Relaxed structures from a DFT study of CdMe2 adsorbed on bare Cu(111)

They can include metastable forms and reference structures, such as a clean host or a free molecule. Learned potentials proposed many of the starting structures, and made any amorphous part.

A slab (C2CdCu64H6), relaxed in r2SCAN+rVV10 with the first 32 atoms held:
73
Lattice="10.07 0 0 -5.035 8.7209 0 0 0 27" pbc="T T F"
Cu 0 1.454 5
Cu 2.518 1.454 5
Cu 5.035 1.454 5
Cu 7.553 1.454 5
Cu -1.259 3.634 5
Cu 1.259 3.634 5
Cu 3.776 3.634 5
Cu 6.294 3.634 5
Cu -2.518 5.814 5
Cu 0 5.814 5
Cu 2.518 5.814 5
Cu 5.035 5.814 5
Cu -3.776 7.994 5
Cu -1.259 7.994 5
Cu 1.259 7.994 5
Cu 3.776 7.994 5
Cu 1.259 0.727 7.056
Cu 3.776 0.727 7.056
Cu 6.294 0.727 7.056
Cu 8.811 0.727 7.056
Cu 0 2.907 7.056
Cu 2.518 2.907 7.056
Cu 5.035 2.907 7.056
Cu 7.553 2.907 7.056
Cu -1.259 5.087 7.056
Cu 1.259 5.087 7.056
Cu 3.776 5.087 7.056
Cu 6.294 5.087 7.056
Cu -2.518 7.267 7.056
Cu 0 7.267 7.056
Cu 2.518 7.267 7.056
Cu 5.035 7.267 7.056
Cu 2.48 0.024 9.101
Cu 4.997 0.021 9.095
Cu 7.515 0.021 9.095
Cu 10.032 0.025 9.103
Cu 1.22 2.199 9.105
Cu 3.736 2.202 9.1
Cu 6.256 2.206 9.089
Cu 8.777 2.2 9.102
Cu -0.037 4.381 9.095
Cu 2.479 4.382 9.096
Cu 4.998 4.385 9.093
Cu 7.515 4.385 9.094
Cu -1.297 6.56 9.095
Cu 1.221 6.561 9.097
Cu 3.738 6.559 9.094
Cu 6.256 6.564 9.097
Cu 2.48 1.479 11.141
Cu 4.999 1.479 11.114
Cu 7.49 1.478 11.113
Cu -1.311 3.673 11.119
Cu 1.209 3.665 11.128
Cu 3.732 3.674 11.117
Cu 6.246 3.666 11.121
Cu -2.567 5.844 11.131
Cu -0.048 5.84 11.13
Cu 2.467 5.841 11.131
Cu 4.988 5.845 11.13
Cu -3.823 8.021 11.134
Cu -1.303 8.014 11.12
Cu 1.209 8.016 11.127
Cu 3.722 8.011 11.115
Cu -0.06 1.479 11.15
H 3.944 1.207 13.626
Cd 1.213 1.78 13.577
H 8.744 0.647 13.718
H 8.574 2.419 13.685
H 3.698 2.963 13.789
C -0.892 1.589 14.055
C 3.311 1.98 14.065
H -0.903 1.609 15.15
H 3.345 1.88 15.155

A slab (C2CdCu64H6), relaxed in r2SCAN+rVV10 with the first 32 atoms held:
73
Lattice="10.07 0 0 -5.035 8.7209 0 0 0 27" pbc="T T F"
Cu 0 1.454 5
Cu 2.518 1.454 5
Cu 5.035 1.454 5
Cu 7.553 1.454 5
Cu -1.259 3.634 5
Cu 1.259 3.634 5
Cu 3.776 3.634 5
Cu 6.294 3.634 5
Cu -2.518 5.814 5
Cu 0 5.814 5
Cu 2.518 5.814 5
Cu 5.035 5.814 5
Cu -3.776 7.994 5
Cu -1.259 7.994 5
Cu 1.259 7.994 5
Cu 3.776 7.994 5
Cu 1.259 0.727 7.056
Cu 3.776 0.727 7.056
Cu 6.294 0.727 7.056
Cu 8.811 0.727 7.056
Cu 0 2.907 7.056
Cu 2.518 2.907 7.056
Cu 5.035 2.907 7.056
Cu 7.553 2.907 7.056
Cu -1.259 5.087 7.056
Cu 1.259 5.087 7.056
Cu 3.776 5.087 7.056
Cu 6.294 5.087 7.056
Cu -2.518 7.267 7.056
Cu 0 7.267 7.056
Cu 2.518 7.267 7.056
Cu 5.035 7.267 7.056
Cu 2.479 0.024 9.094
Cu 4.998 0.021 9.094
Cu 7.515 0.021 9.095
Cu 10.033 0.024 9.094
Cu 1.221 2.204 9.097
Cu 3.739 2.2 9.095
Cu 6.256 2.2 9.097
Cu 8.774 2.199 9.094
Cu -0.038 4.387 9.105
Cu 2.48 4.384 9.101
Cu 4.997 4.381 9.095
Cu 7.515 4.381 9.095
Cu -1.292 6.561 9.104
Cu 1.219 6.56 9.104
Cu 3.737 6.563 9.1
Cu 6.256 6.566 9.089
Cu -0.047 1.484 11.129
Cu 2.468 1.484 11.131
Cu 4.988 1.481 11.13
Cu 7.503 1.481 11.131
Cu -1.312 3.651 11.116
Cu 1.213 3.66 11.135
Cu 3.732 3.654 11.121
Cu 6.245 3.656 11.127
Cu -2.579 5.839 11.112
Cu 2.481 5.838 11.138
Cu 4.999 5.839 11.114
Cu -3.824 8.026 11.121
Cu -1.311 8.035 11.118
Cu 1.21 8.028 11.124
Cu 3.732 8.034 11.118
Cu -0.057 5.84 11.158
H -1.417 5.343 13.54
H 3.946 5.592 13.648
Cd 1.242 6.259 13.573
H -1.375 7.098 13.837
H 3.764 7.358 13.777
C -0.873 6.15 14.036
C 3.342 6.396 14.073
H -0.885 5.957 15.114
H 3.372 6.315 15.164

A slab (C2CdCu64H6), relaxed in r2SCAN+rVV10 with the first 32 atoms held:
73
Lattice="10.07 0 0 -5.035 8.7209 0 0 0 27" pbc="T T F"
Cu 0 1.454 5
Cu 2.518 1.454 5
Cu 5.035 1.454 5
Cu 7.553 1.454 5
Cu -1.259 3.634 5
Cu 1.259 3.634 5
Cu 3.776 3.634 5
Cu 6.294 3.634 5
Cu -2.518 5.814 5
Cu 0 5.814 5
Cu 2.518 5.814 5
Cu 5.035 5.814 5
Cu -3.776 7.994 5
Cu -1.259 7.994 5
Cu 1.259 7.994 5
Cu 3.776 7.994 5
Cu 1.259 0.727 7.056
Cu 3.776 0.727 7.056
Cu 6.294 0.727 7.056
Cu 8.811 0.727 7.056
Cu 0 2.907 7.056
Cu 2.518 2.907 7.056
Cu 5.035 2.907 7.056
Cu 7.553 2.907 7.056
Cu -1.259 5.087 7.056
Cu 1.259 5.087 7.056
Cu 3.776 5.087 7.056
Cu 6.294 5.087 7.056
Cu -2.518 7.267 7.056
Cu 0 7.267 7.056
Cu 2.518 7.267 7.056
Cu 5.035 7.267 7.056
Cu 2.484 0.02 9.091
Cu 5.006 0.019 9.066
Cu 7.52 0.02 9.092
Cu 10.032 0.018 9.095
Cu 1.226 2.193 9.101
Cu 3.741 2.201 9.096
Cu 6.264 2.197 9.092
Cu 8.774 2.223 9.134
Cu -0.034 4.381 9.102
Cu 2.487 4.386 9.096
Cu 5.002 4.383 9.096
Cu 7.523 4.381 9.102
Cu 6.282 6.55 9.128
Cu -1.29 6.56 9.105
Cu 1.199 6.551 9.133
Cu 3.741 6.565 9.097
Cu -0.039 1.473 11.128
Cu 4.992 1.49 11.112
Cu 7.502 1.474 11.14
Cu 1.247 3.641 11.103
Cu 6.223 3.645 11.104
Cu 3.734 3.662 11.138
Cu 2.478 5.84 11.129
Cu 4.986 5.84 11.132
Cu -3.819 8.024 11.129
Cu -1.301 8.05 11.102
Cu 1.214 8.026 11.127
Cu 3.731 8.021 11.135
Cu 2.479 1.476 11.158
Cu -1.304 3.665 11.195
Cu -2.559 5.835 11.196
Cu -0.053 5.833 11.209
C -1.286 5.061 12.864
Cd 4.961 0.146 13.335
H -1.316 4.045 13.29
H -0.402 5.542 13.309
H -2.16 5.585 13.279
C -0.081 8.666 15.469
H -0.485 7.692 15.743
H 5.974 0.034 15.842
H 4.334 0.73 15.901

A slab (C2CdCu64H6), relaxed in r2SCAN+rVV10 with the first 32 atoms held:
73
Lattice="10.07 0 0 -5.035 8.7209 0 0 0 27" pbc="T T F"
Cu 0 1.454 5
Cu 2.518 1.454 5
Cu 5.035 1.454 5
Cu 7.553 1.454 5
Cu -1.259 3.634 5
Cu 1.259 3.634 5
Cu 3.776 3.634 5
Cu 6.294 3.634 5
Cu -2.518 5.814 5
Cu 0 5.814 5
Cu 2.518 5.814 5
Cu 5.035 5.814 5
Cu -3.776 7.994 5
Cu -1.259 7.994 5
Cu 1.259 7.994 5
Cu 3.776 7.994 5
Cu 1.259 0.727 7.056
Cu 3.776 0.727 7.056
Cu 6.294 0.727 7.056
Cu 8.811 0.727 7.056
Cu 0 2.907 7.056
Cu 2.518 2.907 7.056
Cu 5.035 2.907 7.056
Cu 7.553 2.907 7.056
Cu -1.259 5.087 7.056
Cu 1.259 5.087 7.056
Cu 3.776 5.087 7.056
Cu 6.294 5.087 7.056
Cu -2.518 7.267 7.056
Cu 0 7.267 7.056
Cu 2.518 7.267 7.056
Cu 5.035 7.267 7.056
Cu 2.482 0.022 9.103
Cu 5.002 0.033 9.122
Cu 7.519 0.032 9.117
Cu 10.04 0.02 9.106
Cu 1.225 2.198 9.072
Cu 3.76 2.193 9.108
Cu 6.26 2.2 9.103
Cu 8.77 2.195 9.12
Cu -0.031 4.38 9.085
Cu 2.486 4.383 9.074
Cu 5.01 4.369 9.123
Cu 7.506 4.374 9.118
Cu -1.293 6.56 9.094
Cu 1.227 6.558 9.095
Cu 3.741 6.558 9.096
Cu 6.26 6.561 9.1
Cu -0.03 1.478 11.14
Cu 2.47 1.474 11.126
Cu -1.272 3.68 11.112
Cu 1.207 3.663 11.108
Cu 3.701 3.677 11.12
Cu -2.562 5.845 11.129
Cu -0.046 5.842 11.133
Cu 2.476 5.835 11.145
Cu 4.992 5.841 11.131
Cu -3.819 8.016 11.143
Cu -1.306 8.018 11.128
Cu 1.218 7.982 11.114
Cu 3.74 8.015 11.133
Cu 5.006 1.484 11.211
Cu 7.5 1.485 11.189
Cu 6.254 3.643 11.201
C 6.293 2.198 12.874
H 5.434 1.671 13.316
H 7.187 1.711 13.291
Cd 2.357 2.971 13.338
H 6.278 3.213 13.3
C 2.543 2.9 15.472
H 3.279 2.146 15.75
H 2.862 3.875 15.84
H 1.578 2.643 15.908

A slab (C2CdCu64H6), relaxed in rev-vdW-DF2 with the first 32 atoms held:
73
Lattice="10.204 0 0 -5.102 8.8369 0 0 0 27.3591" pbc="T T F"
Cu 0 1.473 5.066
Cu 2.551 1.473 5.066
Cu 5.102 1.473 5.066
Cu 7.653 1.473 5.066
Cu -1.276 3.682 5.066
Cu 1.276 3.682 5.066
Cu 3.826 3.682 5.066
Cu 6.378 3.682 5.066
Cu -2.551 5.891 5.066
Cu 0 5.891 5.066
Cu 2.551 5.891 5.066
Cu 5.102 5.891 5.066
Cu -3.826 8.1 5.066
Cu -1.276 8.1 5.066
Cu 1.276 8.1 5.066
Cu 3.826 8.1 5.066
Cu 1.276 0.737 7.15
Cu 3.826 0.737 7.15
Cu 6.378 0.737 7.15
Cu 8.928 0.737 7.15
Cu 0 2.946 7.15
Cu 2.551 2.946 7.15
Cu 5.102 2.946 7.15
Cu 7.653 2.946 7.15
Cu -1.276 5.155 7.15
Cu 1.276 5.155 7.15
Cu 3.826 5.155 7.15
Cu 6.378 5.155 7.15
Cu -2.551 7.364 7.15
Cu 0 7.364 7.15
Cu 2.552 7.364 7.15
Cu 5.102 7.364 7.15
Cu 2.516 0.022 9.213
Cu 5.069 0.019 9.214
Cu 7.617 0.019 9.214
Cu 10.17 0.022 9.211
Cu 1.241 2.231 9.216
Cu 3.792 2.227 9.214
Cu 6.343 2.228 9.216
Cu 8.894 2.226 9.213
Cu -0.034 4.442 9.221
Cu 2.516 4.441 9.22
Cu 5.067 4.437 9.213
Cu 7.618 4.437 9.213
Cu -1.306 6.646 9.22
Cu 1.24 6.645 9.223
Cu 3.789 6.647 9.219
Cu 6.343 6.651 9.207
Cu -0.042 1.499 11.278
Cu 2.508 1.499 11.279
Cu 5.06 1.495 11.279
Cu 7.609 1.496 11.28
Cu -1.323 3.698 11.264
Cu 1.235 3.705 11.283
Cu 3.787 3.7 11.269
Cu 6.334 3.702 11.275
Cu -2.605 5.913 11.258
Cu -0.048 5.914 11.299
Cu 2.513 5.914 11.293
Cu 5.07 5.913 11.26
Cu -3.869 8.128 11.271
Cu -1.321 8.133 11.266
Cu 1.232 8.127 11.279
Cu 3.788 8.135 11.263
H -1.367 5.147 13.822
H 3.966 5.593 13.839
Cd 1.234 6.178 13.838
H -1.425 6.927 14.036
H 3.725 7.361 14.019
C -0.882 6.009 14.297
C 3.345 6.37 14.304
H -0.906 5.873 15.391
H 3.399 6.261 15.399

A slab (C2CdCu64H6), relaxed in vdW-DF2 with the first 32 atoms held:
73
Lattice="10.6168 0 0 -5.3084 9.1944 0 0 0 28.4661" pbc="T T F"
Cu 0 1.533 5.271
Cu 2.655 1.533 5.271
Cu 5.308 1.533 5.271
Cu 7.963 1.533 5.271
Cu -1.327 3.831 5.271
Cu 1.327 3.831 5.271
Cu 3.981 3.831 5.271
Cu 6.636 3.831 5.271
Cu -2.655 6.13 5.271
Cu 0 6.13 5.271
Cu 2.655 6.13 5.271
Cu 5.308 6.13 5.271
Cu -3.981 8.428 5.271
Cu -1.327 8.428 5.271
Cu 1.327 8.428 5.271
Cu 3.981 8.428 5.271
Cu 1.327 0.766 7.439
Cu 3.981 0.766 7.439
Cu 6.636 0.766 7.439
Cu 9.289 0.766 7.439
Cu 0 3.065 7.439
Cu 2.655 3.065 7.439
Cu 5.308 3.065 7.439
Cu 7.963 3.065 7.439
Cu -1.327 5.363 7.439
Cu 1.327 5.363 7.439
Cu 3.981 5.363 7.439
Cu 6.636 5.363 7.439
Cu -2.655 7.662 7.439
Cu 0 7.662 7.439
Cu 2.655 7.662 7.439
Cu 5.308 7.662 7.439
Cu 2.63 0.015 9.586
Cu 5.286 0.014 9.588
Cu 7.939 0.015 9.585
Cu 10.595 0.015 9.586
Cu 1.304 2.312 9.588
Cu 3.958 2.312 9.589
Cu 6.612 2.312 9.588
Cu 9.266 2.312 9.588
Cu -0.023 4.608 9.586
Cu 2.631 4.61 9.588
Cu 5.285 4.609 9.588
Cu 7.939 4.61 9.588
Cu -1.351 6.909 9.588
Cu 1.304 6.91 9.585
Cu 3.958 6.908 9.588
Cu 6.612 6.91 9.587
Cu -0.023 1.548 11.743
Cu 2.631 1.547 11.744
Cu 5.287 1.546 11.743
Cu 7.938 1.546 11.745
Cu -1.35 3.843 11.743
Cu 1.305 3.843 11.745
Cu 3.957 3.845 11.742
Cu 6.612 3.843 11.745
Cu -2.678 6.142 11.739
Cu -0.021 6.138 11.73
Cu 2.625 6.143 11.742
Cu 5.288 6.14 11.735
Cu -4.005 8.443 11.739
Cu -1.354 8.446 11.732
Cu 1.308 8.441 11.744
Cu 3.959 8.448 11.729
H 4.364 6.299 14.749
H -0.823 6.416 14.737
H 4.398 8.078 14.711
H -0.782 8.195 14.725
Cd 1.789 7.251 15.078
C 3.978 7.207 15.216
C -0.4 7.3 15.217
H 4.268 7.224 16.267
H -0.689 7.313 16.269

The free adsorbate (C2CdH6), relaxed in rev-vdW-DF2:
9
C2CdH6
Cd 0 0 0
C -1.638 1.267 -0.464
H -2.27 1.416 0.422
H -1.28 2.247 -0.805
H -2.252 0.823 -1.259
C 1.638 -1.267 0.464
H 1.791 -2.002 -0.337
H 1.451 -1.807 1.401
H 2.558 -0.678 0.578

The free adsorbate (C2CdH6), relaxed in vdW-DF2:
9
C2CdH6
Cd 0 0 0
C -1.681 1.3 -0.476
H -2.262 1.497 0.425
H -1.315 2.245 -0.878
H -2.321 0.82 -1.216
C 1.681 -1.3 0.476
H 1.868 -1.98 -0.355
H 1.457 -1.881 1.37
H 2.573 -0.7 0.654

A slab (C2CdCu64H6), relaxed in rev-vdW-DF2 with the first 32 atoms held:
73
Lattice="10.204 0 0 -5.102 8.8369 0 0 0 27.3591" pbc="T T F"
Cu 0 1.473 5.066
Cu 2.551 1.473 5.066
Cu 5.102 1.473 5.066
Cu 7.653 1.473 5.066
Cu -1.276 3.682 5.066
Cu 1.276 3.682 5.066
Cu 3.826 3.682 5.066
Cu 6.378 3.682 5.066
Cu -2.551 5.891 5.066
Cu 0 5.891 5.066
Cu 2.551 5.891 5.066
Cu 5.102 5.891 5.066
Cu -3.826 8.1 5.066
Cu -1.276 8.1 5.066
Cu 1.276 8.1 5.066
Cu 3.826 8.1 5.066
Cu 1.276 0.737 7.15
Cu 3.826 0.737 7.15
Cu 6.378 0.737 7.15
Cu 8.928 0.737 7.15
Cu 0 2.946 7.15
Cu 2.551 2.946 7.15
Cu 5.102 2.946 7.15
Cu 7.653 2.946 7.15
Cu -1.276 5.155 7.15
Cu 1.276 5.155 7.15
Cu 3.826 5.155 7.15
Cu 6.378 5.155 7.15
Cu -2.551 7.364 7.15
Cu 0 7.364 7.15
Cu 2.552 7.364 7.15
Cu 5.102 7.364 7.15
Cu 2.518 0.021 9.223
Cu 5.071 0.033 9.241
Cu 7.621 0.032 9.236
Cu 10.176 0.018 9.224
Cu 1.244 2.225 9.191
Cu 3.813 2.221 9.227
Cu 6.346 2.228 9.218
Cu 8.888 2.223 9.239
Cu -0.028 4.437 9.203
Cu 2.522 4.439 9.192
Cu 5.08 4.425 9.243
Cu 7.608 4.43 9.237
Cu -1.308 6.646 9.212
Cu 1.246 6.643 9.212
Cu 3.794 6.644 9.215
Cu 6.346 6.647 9.218
Cu -0.029 1.495 11.287
Cu 2.509 1.492 11.275
Cu 7.601 1.504 11.333
Cu -1.284 3.726 11.257
Cu 1.228 3.709 11.257
Cu 3.755 3.724 11.268
Cu 6.341 3.687 11.345
Cu -2.592 5.919 11.276
Cu -0.042 5.918 11.28
Cu 2.514 5.911 11.291
Cu 5.064 5.915 11.279
Cu -3.866 8.12 11.293
Cu -1.318 8.123 11.276
Cu 1.239 8.085 11.26
Cu 3.794 8.119 11.282
Cu 5.08 1.502 11.353
C 6.386 2.222 13.044
H 5.521 1.689 13.482
H 7.287 1.732 13.46
Cd 2.387 3.01 13.514
H 6.37 3.245 13.47
C 2.576 2.96 15.662
H 3.308 2.19 15.938
H 2.914 3.942 16.016
H 1.6 2.719 16.099

A slab (C2CdCu64H6), relaxed in vdW-DF2 with the first 32 atoms held:
73
Lattice="10.6168 0 0 -5.3084 9.1944 0 0 0 28.4661" pbc="T T F"
Cu 0 1.533 5.271
Cu 2.655 1.533 5.271
Cu 5.308 1.533 5.271
Cu 7.963 1.533 5.271
Cu -1.327 3.831 5.271
Cu 1.327 3.831 5.271
Cu 3.981 3.831 5.271
Cu 6.636 3.831 5.271
Cu -2.655 6.13 5.271
Cu 0 6.13 5.271
Cu 2.655 6.13 5.271
Cu 5.308 6.13 5.271
Cu -3.981 8.428 5.271
Cu -1.327 8.428 5.271
Cu 1.327 8.428 5.271
Cu 3.981 8.428 5.271
Cu 1.327 0.766 7.439
Cu 3.981 0.766 7.439
Cu 6.636 0.766 7.439
Cu 9.289 0.766 7.439
Cu 0 3.065 7.439
Cu 2.655 3.065 7.439
Cu 5.308 3.065 7.439
Cu 7.963 3.065 7.439
Cu -1.327 5.363 7.439
Cu 1.327 5.363 7.439
Cu 3.981 5.363 7.439
Cu 6.636 5.363 7.439
Cu -2.655 7.662 7.439
Cu 0 7.662 7.439
Cu 2.655 7.662 7.439
Cu 5.308 7.662 7.439
Cu 2.63 0.021 9.592
Cu 5.294 0.015 9.591
Cu 7.941 0.042 9.628
Cu 10.589 0.015 9.588
Cu 1.302 2.31 9.573
Cu 3.964 2.312 9.572
Cu 6.64 2.297 9.623
Cu 9.242 2.298 9.63
Cu -0.012 4.6 9.591
Cu 2.635 4.61 9.572
Cu 5.28 4.605 9.592
Cu 7.943 4.602 9.587
Cu -1.35 6.908 9.586
Cu 1.31 6.91 9.589
Cu 3.958 6.912 9.587
Cu 6.614 6.909 9.581
Cu 0.003 1.54 11.721
Cu 5.271 1.538 11.723
Cu 3.97 3.85 11.745
Cu -1.333 3.867 11.721
Cu 6.612 3.866 11.72
Cu -2.674 6.148 11.745
Cu -0.019 6.142 11.746
Cu 2.637 6.141 11.744
Cu 5.293 6.145 11.75
Cu -3.997 8.432 11.745
Cu -1.352 8.434 11.742
Cu 1.296 8.417 11.724
Cu 3.976 8.418 11.731
Cu 2.636 1.533 11.752
Cu 1.31 3.846 11.758
Cu 7.947 1.544 12.046
C 7.937 1.556 14.083
Cd 2.675 3.064 14.08
H 7.072 0.99 14.427
H 8.858 1.091 14.433
H 7.878 2.588 14.425
C 2.694 3.046 16.3
H 1.826 2.488 16.643
H 3.615 2.566 16.624
H 2.653 4.077 16.647
